Relaxed surfaces of Ge3Si (P-4m2)

Miller indices refer to the conventional cell with roughly a = 4.0 Å, c = 5.7 Å. A slab's termination, or an adsorbate's site, needn't be the most stable one. Unless it was free, the lattice is the bulk crystal's, which may come from another functional.

A (001) slab with Ge6 beyond the crystal's formula (Ge18Si4), relaxed in r2SCAN+rVV10:
22
Lattice="5.5938 0 0 0 5.5938 0 0 0 27.9275" pbc="T T F"
Ge 0.986 3.821 6.684
Ge 4.867 2.107 7.498
Ge 2.687 2.876 8.305
Ge 0.041 5.521 8.305
Ge 1.448 1.359 9.789
Ge 4.122 4.278 9.792
Si 5.567 2.802 11.096
Si 2.756 5.59 11.237
Ge 4.181 1.415 12.524
Ge 1.347 4.176 12.539
Ge 5.557 0 13.964
Ge 2.77 2.797 13.964
Ge 1.347 1.418 15.389
Ge 4.181 4.178 15.403
Si 2.756 0.004 16.69
Si 5.567 2.792 16.832
Ge 4.122 1.316 18.136
Ge 1.448 4.234 18.138
Ge 0.041 0.073 19.622
Ge 2.687 2.718 19.623
Ge 4.867 3.487 20.43
Ge 0.986 1.773 21.244

A (001) slab with Ge2 beyond the crystal's formula (Ge14Si4), relaxed in r2SCAN+rVV10:
18
Lattice="5.5938 0 0 0 5.5938 0 0 0 25.0718" pbc="T T F"
Ge 2.437 3.232 6.7
Ge 0.728 4.927 7.513
Ge 1.481 1.527 8.303
Ge 4.133 4.164 8.338
Si 2.864 0.092 9.724
Si 5.551 2.737 9.728
Ge 1.397 4.225 11.024
Ge 4.189 1.434 11.189
Ge 2.797 2.89 12.536
Ge 0 5.574 12.536
Ge 1.405 1.434 13.883
Ge 4.197 4.225 14.048
Si 2.73 0.092 15.348
Si 0.043 2.737 15.344
Ge 1.461 4.164 16.734
Ge 4.113 1.527 16.769
Ge 4.866 4.927 17.559
Ge 3.157 3.232 18.372

A (001) slab with GeSi beyond the crystal's formula (Ge16Si6), relaxed in r2SCAN+rVV10:
22
Lattice="5.5938 0 0 0 5.5938 0 0 0 27.802" pbc="T T F"
Ge 3.753 3.819 6.736
Ge 2.042 2.11 7.483
Si 5.482 2.883 8.248
Si 2.832 5.552 8.259
Ge 4.278 1.337 9.666
Ge 1.309 4.298 9.658
Ge 2.776 2.804 10.992
Ge 5.566 5.591 11.222
Ge 1.424 1.445 12.529
Ge 4.127 4.153 12.54
Si 2.771 0.005 13.903
Si 5.568 2.792 13.899
Ge 4.221 1.352 15.273
Ge 1.33 4.238 15.262
Ge 2.769 2.8 16.58
Ge 5.573 5.586 16.81
Ge 1.481 1.46 18.136
Ge 4.106 4.093 18.144
Si 0.035 2.839 19.543
Si 2.685 5.507 19.554
Ge 4.839 0.687 20.319
Ge 0.956 4.572 21.066
